Relaxed structures from a DFT study of As on N's site in AlN (P63mc)

They can include metastable forms, forms that only their symmetry keeps from distorting, and reference structures, such as a clean host or a free molecule. Many lattices were held, and may come from another functional. Learned potentials proposed many of the starting structures, and made any amorphous part.

A supercell with the defect (80 Al, 1 As and 79 N atoms, charge +1, net moment 1 μB), relaxed in HSE06:
160
Lattice="-12.4285 0 0 6.2142 -5.3817 9.9579 -1.5536 13.4542 0" pbc="T T T"
Al -12.433 1.778 0.008
Al -9.313 1.775 0.003
Al -6.216 1.795 0.015
Al -3.11 1.8 0.018
Al -7.762 4.479 0.003
Al -4.661 4.481 0.007
Al -1.56 4.479 0.002
Al -6.202 7.171 0.002
Al -3.119 7.172 0.002
Al -7.761 9.878 0.01
Al -1.559 9.878 0.008
Al -12.426 12.558 0.01
Al -9.321 12.557 0.014
Al -6.21 12.562 0
N -10.874 4.421 1.82
Al -10.872 6.277 1.838
N -9.269 7.207 1.819
N -0.049 7.206 1.821
N -10.873 -0.904 1.905
N -7.765 -0.905 1.91
N -4.655 -0.889 1.9
N -1.562 -0.899 1.896
N -9.317 1.777 1.899
N -6.215 1.794 1.912
N -3.108 1.8 1.912
N -0.002 1.778 1.902
N -7.773 4.486 1.907
N -4.661 4.482 1.908
N -1.547 4.488 1.907
N -6.208 7.177 1.894
N -3.113 7.179 1.894
N -10.875 9.856 1.902
N -7.759 9.874 1.902
N -4.661 9.872 1.896
N -1.56 9.872 1.899
Al -10.873 0.886 2.49
Al -7.761 0.887 2.495
Al -4.659 0.901 2.498
Al -1.563 0.89 2.49
Al -9.315 3.567 2.485
Al -6.214 3.585 2.5
Al -3.107 3.589 2.502
Al -0.006 3.569 2.486
Al -7.753 6.281 2.486
Al -4.66 6.278 2.483
Al -1.567 6.283 2.486
Al -9.31 8.983 2.487
Al -6.209 8.971 2.485
Al -3.112 8.973 2.485
Al -0.01 8.983 2.489
Al -10.874 11.656 2.494
Al -7.757 11.669 2.491
Al -4.665 11.662 2.493
Al -1.561 11.667 2.484
As 1.551 6.275 4.308
N -9.32 -1.798 4.392
N -6.187 -1.763 4.393
N -3.118 -1.793 4.398
N -0.019 -1.761 4.383
N -7.741 0.867 4.396
N -4.657 0.907 4.403
N -1.586 0.876 4.392
N 1.555 0.879 4.393
N -9.277 3.49 4.384
N -0.045 3.491 4.384
N -6.215 3.582 4.402
N -3.106 3.588 4.403
N -7.676 6.285 4.385
N -4.661 6.271 4.379
N -1.645 6.289 4.385
N -6.205 8.972 4.39
N -3.117 8.978 4.392
N -9.264 9.057 4.386
N -0.058 9.058 4.388
Al -7.76 -0.916 4.975
Al -4.65 -0.874 4.994
Al -1.572 -0.899 4.978
Al 1.553 -0.911 4.98
Al -9.29 1.72 4.979
Al -0.032 1.721 4.977
Al -6.209 1.79 4.99
Al -3.113 1.799 4.99
Al -7.772 4.483 4.977
Al -4.662 4.485 4.974
Al -1.549 4.487 4.978
Al -6.158 7.181 4.984
Al -3.164 7.184 4.984
Al -7.721 9.925 4.979
Al -4.663 9.873 4.98
Al -1.598 9.93 4.984
Al 1.553 9.866 4.985
Al 1.553 4.135 5.064
Al -9.031 7.349 5.066
Al -0.291 7.351 5.071
N -6.206 -3.587 6.878
N -3.107 -3.593 6.878
N -0.008 -3.58 6.884
N 3.106 -3.592 6.885
N -7.77 -0.909 6.873
N -4.657 -0.888 6.914
N -1.553 -0.903 6.875
N 1.552 -0.904 6.881
N -6.21 1.79 6.91
N -3.111 1.794 6.91
N 0 1.783 6.875
N 3.107 1.782 6.877
N 1.553 4.441 6.915
N -7.776 4.489 6.876
N -4.661 4.495 6.872
N -1.544 4.491 6.877
N -9.288 7.197 6.917
N -6.208 7.177 6.884
N -3.113 7.178 6.884
N -0.036 7.201 6.922
Al -6.214 3.605 7.448
Al -3.107 3.608 7.449
Al 1.552 6.279 7.442
Al -6.223 -1.8 7.459
Al -3.093 -1.806 7.457
Al -0.001 -1.791 7.479
Al 3.104 -1.796 7.472
Al -7.777 0.879 7.455
Al -4.659 0.9 7.497
Al -1.545 0.883 7.457
Al 1.553 0.887 7.47
Al -0.02 3.569 7.493
Al 3.127 3.569 7.493
Al -7.747 6.271 7.497
Al -4.66 6.282 7.481
Al -1.575 6.273 7.5
Al -6.211 8.97 7.475
Al -3.108 8.97 7.478
Al -0.005 8.999 7.502
Al 3.109 8.995 7.498
N -3.084 -1.816 9.35
N -1.529 0.884 9.348
N 4.637 0.884 9.347
N -6.219 3.617 9.343
N -3.102 3.619 9.344
N 1.551 6.277 9.347
N -4.661 -4.486 9.373
N -1.547 -4.491 9.375
N 1.554 -4.474 9.388
N 4.653 -4.481 9.384
N -6.236 -1.814 9.35
N 0.001 -1.795 9.377
N 3.105 -1.795 9.373
N 1.554 0.891 9.367
N -0.006 3.583 9.379
N 3.112 3.584 9.379
N -7.767 6.283 9.382
N -4.66 6.282 9.377
N -1.554 6.282 9.385
N -4.66 0.897 9.485
Al -4.659 -0.99 9.88
Al -6.291 1.84 9.879
Al -3.028 1.842 9.878
Al -4.661 4.492 9.957
Al 1.553 4.488 9.954
Al 3.099 7.175 9.956
